Relaxed point defects in LaCuSe2 (P21/c)

Each is one defect in a periodic cell, named by the atoms that it adds and removes. Nearby atoms may have rearranged, and its site needn't be the most stable one. Unless it was free, the lattice is the bulk crystal's, which may come from another functional.

La in place of one Se atom (Cu12La13Se23, charge -2, atomic moments summing to 0.5 μB), loosely relaxed in r2SCAN:
48
Lattice="-6.8524 -7.5961 -0.0137 0.931 -7.5961 -7.181 5.9214 -7.5961 7.1947" pbc="T T T"
La -4.162 -14.925 -5.822
Se -0.018 -8.614 -5.711
La -1.758 -10.987 -5.227
Se -5.58 -12.418 -5.054
Se -2.385 -13.499 -3.671
Cu 0.11 -6.529 -3.693
Se -3.514 -16.917 -3.615
Se -3.552 -9.325 -3.642
Cu 0.917 -8.938 -3.47
Cu -0.181 -12.804 -3.006
La -4.524 -11.859 -2.151
Se -0.346 -18.147 -2.096
La 2.588 -11.739 -2.029
Se -0.326 -10.466 -2.046
Se 0.969 -14.381 -1.596
La -1.811 -15.626 -1.499
La -2.128 -8.115 -1.44
Cu -1.282 -4.753 -1.42
Se 0.587 -6.507 -1.204
Cu -0.329 -20.17 -0.277
Cu -0.35 -12.685 -0.35
Se 2.629 -17.185 -0.057
Se -2.742 -13.183 -0.048
Se -4.16 -9.83 -0.022
Se 2.867 -9.602 0.007
Se 4.151 -13.159 0.065
Cu -0.368 -3.076 0.211
Cu 0.318 -17.846 0.33
Cu 0.542 -10.372 0.252
La -1.531 -6.051 1.059
Se -0.815 -16.055 1.501
La 1.971 -14.756 1.483
Se -0.623 -8.739 1.59
La 2.02 -7.177 1.555
Se 0.429 -12.271 1.977
La -2.399 -11.057 2.07
La 4.52 -11.007 2.149
Se 0.529 -4.589 2.389
Cu -0.797 -13.956 3.27
Se 2.418 -9.348 3.62
Se 3.697 -5.872 3.644
Cu 0.098 -16.224 3.735
Se 3.592 -13.426 3.73
Cu 0.056 -8.847 3.97
Se 5.718 -10.293 4.917
La 1.526 -11.786 5.204
Se -0.014 -14.283 5.635
La 4.035 -8.024 5.752

La in place of one Cu atom (Cu11La13Se24, charge +1, atomic moments summing to 0.6 μB), loosely relaxed in r2SCAN:
48
Lattice="-6.8524 -7.5961 -0.0137 0.931 -7.5961 -7.181 5.9214 -7.5961 7.1947" pbc="T T T"
La -3.92 -14.865 -5.75
Se 0.175 -8.498 -5.584
La -1.316 -11.015 -5.012
Cu 0.041 -14.003 -3.938
Se -3.648 -9.37 -3.795
Cu -0.089 -6.609 -3.82
Se -3.566 -16.942 -3.605
Se -2.359 -13.439 -3.642
Cu 0.899 -8.891 -3.269
La -4.502 -11.826 -2.208
La 2.368 -11.786 -2.159
Se -0.404 -10.537 -1.982
Se -0.39 -2.954 -2.021
Se -0.346 -18.107 -1.946
Se 0.785 -14.341 -1.582
Se 0.794 -6.757 -1.552
La -2.023 -15.521 -1.514
La -1.978 -8.009 -1.46
Cu -0.409 -20.294 -0.452
Cu -0.426 -12.579 -0.343
Cu -0.414 -5.015 -0.32
Se 3.241 -17.191 -0.114
Se -4.072 -9.7 -0.079
Se -2.809 -13.078 -0.046
Se 4.084 -13.08 -0.045
Se 2.761 -9.663 -0.031
Se -2.808 -5.5 -0.008
Cu 0.382 -10.16 0.329
Cu 0.427 -2.643 0.295
La 0.713 -17.737 0.834
La 1.95 -14.62 1.365
La 1.982 -7.201 1.451
Se -0.847 -8.426 1.607
Se -1.214 -15.842 1.784
Se 0.404 -12.155 1.979
Se 0.418 -4.691 1.987
Se 0.116 -20.152 2.073
La -2.392 -10.97 2.108
La 4.186 -11.037 2.189
Cu -0.859 -13.875 3.258
Se 3.519 -13.519 3.608
Se 2.311 -9.255 3.607
Se 3.566 -5.765 3.594
Cu -0.043 -16.422 3.903
Cu -0.053 -8.791 3.919
La 1.538 -11.773 4.979
Se 0.03 -14.315 5.514
La 4.128 -7.903 5.621

Cu in place of one Se atom (Cu13La12Se23, charge +1), loosely relaxed in r2SCAN:
48
Lattice="-6.8524 -7.5961 -0.0137 0.931 -7.5961 -7.181 5.9214 -7.5961 7.1947" pbc="T T T"
La -3.961 -14.837 -5.763
Se 0.118 -8.43 -5.568
La -1.457 -10.999 -5.044
Cu -0.014 -13.969 -3.95
Cu 0.109 -6.36 -4.005
Se -3.556 -16.919 -3.588
Se -2.441 -13.442 -3.611
Se -3.598 -9.362 -3.608
Cu 0.914 -8.827 -3.236
La 2.395 -11.792 -2.154
La -4.412 -11.764 -2.062
Se -0.369 -18.114 -1.968
Se -0.371 -10.531 -1.981
Se -0.334 -2.95 -2.005
Se 0.84 -6.694 -1.685
Se 0.8 -14.318 -1.631
La -1.963 -15.567 -1.478
La -1.93 -7.988 -1.478
Cu -0.444 -20.131 -0.39
Cu -0.391 -5.006 -0.351
Cu -0.405 -12.578 -0.349
Se 2.789 -17.291 0.015
Se -2.767 -13.144 0.021
Se 4.073 -13.101 -0.011
Se -4.045 -9.677 0.012
Se 2.77 -9.654 -0.025
Se -2.783 -5.535 -0.014
Cu 0.406 -17.802 0.335
Cu 0.408 -2.593 0.344
Cu 0.412 -10.207 0.356
La 1.945 -14.804 1.448
La 1.922 -7.197 1.464
Se -0.815 -16.13 1.62
Se -0.833 -8.472 1.618
Cu 0.39 -19.741 1.913
Se 0.375 -12.282 1.992
Se 0.368 -4.666 1.976
La 4.351 -10.981 2.133
La -2.398 -11.029 2.162
Cu -0.9 -13.999 3.249
Se 3.603 -13.491 3.568
Se 2.338 -9.302 3.608
Se 3.564 -5.904 3.624
Cu -0.054 -8.792 3.928
Cu -0.04 -16.373 3.952
La 1.476 -11.8 5.063
Se -0.116 -14.308 5.595
La 3.992 -8.009 5.751

Cu in place of one Se atom (Cu13La12Se23, charge +3), relaxed in r2SCAN:
48
Lattice="-6.8524 -7.5961 -0.0137 0.931 -7.5961 -7.181 5.9214 -7.5961 7.1947" pbc="T T T"
La -4.175 -14.919 -5.837
Se 0.022 -8.406 -5.65
La -1.426 -10.833 -5.008
Cu -0.023 -6.326 -3.954
Se -2.403 -13.471 -3.893
Se -3.578 -16.971 -3.696
Se -3.542 -9.305 -3.617
Cu 0.934 -8.804 -3.392
Cu -0.631 -12.776 -2.495
La -4.478 -11.788 -2.308
La 2.524 -11.818 -2.105
Se -0.252 -10.484 -2.054
Se -0.373 -2.919 -2.065
Se -0.463 -18.16 -2.028
Se 0.855 -6.806 -1.709
Se 0.878 -14.402 -1.639
La -1.985 -15.66 -1.543
La -1.896 -8.114 -1.476
Cu -0.086 -4.917 -0.55
Cu -0.408 -20.218 -0.395
Se -2.837 -13.15 -0.155
Cu -0.462 -13.047 -0.061
Se -4.086 -9.703 -0.094
Se 2.812 -17.432 -0.037
Se 4.089 -13.163 0.04
Se 2.817 -9.706 -0.028
Cu 0.401 -17.812 0.279
Cu 0.474 -10.337 0.323
Cu 0.37 -2.55 0.272
La 1.921 -7.228 1.367
La 1.997 -14.829 1.472
Se -0.841 -8.565 1.53
Se -0.791 -16.08 1.574
Se 0.299 -4.638 1.77
Se 0.348 -19.878 1.936
Se 0.397 -12.256 1.965
La -2.441 -11.068 2.04
La 4.459 -10.996 2.156
Cu -1.228 -6.355 2.289
Cu -0.909 -14.007 3.206
Se 2.304 -9.288 3.533
Se 3.563 -5.901 3.524
Se 3.539 -13.438 3.789
Cu -0.017 -16.37 3.892
Cu -0.075 -8.807 3.923
La 1.312 -11.705 4.866
Se -0.023 -14.315 5.549
La 3.968 -8.004 5.672

Cu in place of one Se atom (Cu13La12Se23, charge -1), loosely relaxed in r2SCAN:
48
Lattice="-6.8524 -7.5961 -0.0137 0.931 -7.5961 -7.181 5.9214 -7.5961 7.1947" pbc="T T T"
La -4.102 -14.723 -5.757
Se 0.067 -8.449 -5.553
La -1.471 -10.991 -5.07
Cu -0.002 -13.933 -3.926
Cu 0.218 -6.147 -3.764
Se -3.583 -16.878 -3.602
Se -2.421 -13.434 -3.629
Se -3.598 -9.397 -3.612
Cu 0.885 -8.763 -3.246
Se -0.346 -18.015 -2.137
La -4.492 -11.829 -2.086
La 2.431 -11.755 -2.127
Se -0.349 -10.524 -1.991
Se -0.368 -2.943 -1.964
Se 0.834 -14.283 -1.634
La -1.919 -15.579 -1.48
Se 0.821 -6.792 -1.475
La -1.959 -8.003 -1.431
Cu -0.407 -12.569 -0.361
Cu -0.334 -20.148 -0.346
Cu -0.41 -5.001 -0.307
Se 2.825 -17.218 -0.028
Se -2.768 -13.132 0.016
Se 4.126 -13.116 -0.002
Se 2.848 -9.698 0.028
Se -4.085 -9.647 0.033
Se -2.8 -5.498 -0.012
Cu 0.459 -10.212 0.338
Cu 0.489 -17.98 0.372
Cu 0.379 -2.55 0.362
La 1.971 -14.799 1.465
La 1.944 -7.209 1.459
Se -0.75 -16.14 1.588
Se -0.808 -8.463 1.559
Cu 0.402 -19.801 1.968
Se 0.383 -12.274 1.975
Se 0.364 -4.648 2.008
La 4.562 -11.076 2.148
La -2.369 -10.965 2.148
Cu -0.912 -14.023 3.181
Se 3.583 -13.513 3.631
Se 2.399 -9.333 3.574
Se 3.564 -5.852 3.593
Cu -0.049 -16.397 3.938
Cu 0.006 -8.738 3.852
La 1.423 -11.769 5.069
Se -0.115 -14.31 5.523
La 4.01 -7.978 5.72

Cu in place of one Se atom (Cu13La12Se23, charge +2, atomic moments summing to 0.4 μB), loosely relaxed in r2SCAN:
48
Lattice="-6.8524 -7.5961 -0.0137 0.931 -7.5961 -7.181 5.9214 -7.5961 7.1947" pbc="T T T"
La -4.07 -14.88 -5.837
Se 0.088 -8.429 -5.654
La -1.46 -10.842 -5.052
Cu 0.002 -6.37 -3.98
Se -2.327 -13.478 -3.849
Se -3.563 -16.953 -3.672
Se -3.559 -9.312 -3.588
Cu 0.935 -8.788 -3.367
Cu -0.466 -12.781 -2.607
La -4.499 -11.814 -2.263
La 2.526 -11.782 -2.079
Se -0.262 -10.48 -2.052
Se -0.422 -18.177 -2.005
Se -0.389 -2.95 -2.017
Se 0.841 -6.788 -1.697
Se 0.912 -14.415 -1.625
La -1.943 -15.646 -1.532
La -1.909 -8.05 -1.432
Cu -0.36 -5.057 -0.465
Cu -0.396 -20.211 -0.389
Se -2.823 -13.169 -0.125
Cu -0.428 -12.983 -0.104
Se -4.071 -9.716 -0.077
Se 2.79 -17.359 -0.037
Se 4.097 -13.159 0.046
Se 2.812 -9.677 0.003
Cu 0.397 -17.801 0.309
Cu 0.43 -10.257 0.322
Cu 0.413 -2.666 0.314
La 1.898 -7.212 1.403
Cu -1.628 -6.247 1.438
La 1.982 -14.817 1.49
Se -0.802 -16.076 1.597
Se -0.827 -8.542 1.619
Se 0.251 -4.659 1.832
Se 0.373 -19.88 1.943
Se 0.393 -12.241 1.982
La -2.434 -11.064 2.053
La 4.475 -11.004 2.166
Cu -0.905 -13.993 3.22
Se 2.342 -9.302 3.561
Se 3.557 -5.903 3.553
Se 3.552 -13.449 3.735
Cu -0.03 -16.409 3.916
Cu -0.022 -8.877 3.972
La 1.406 -11.734 4.954
Se -0.026 -14.323 5.551
La 3.999 -8.005 5.706
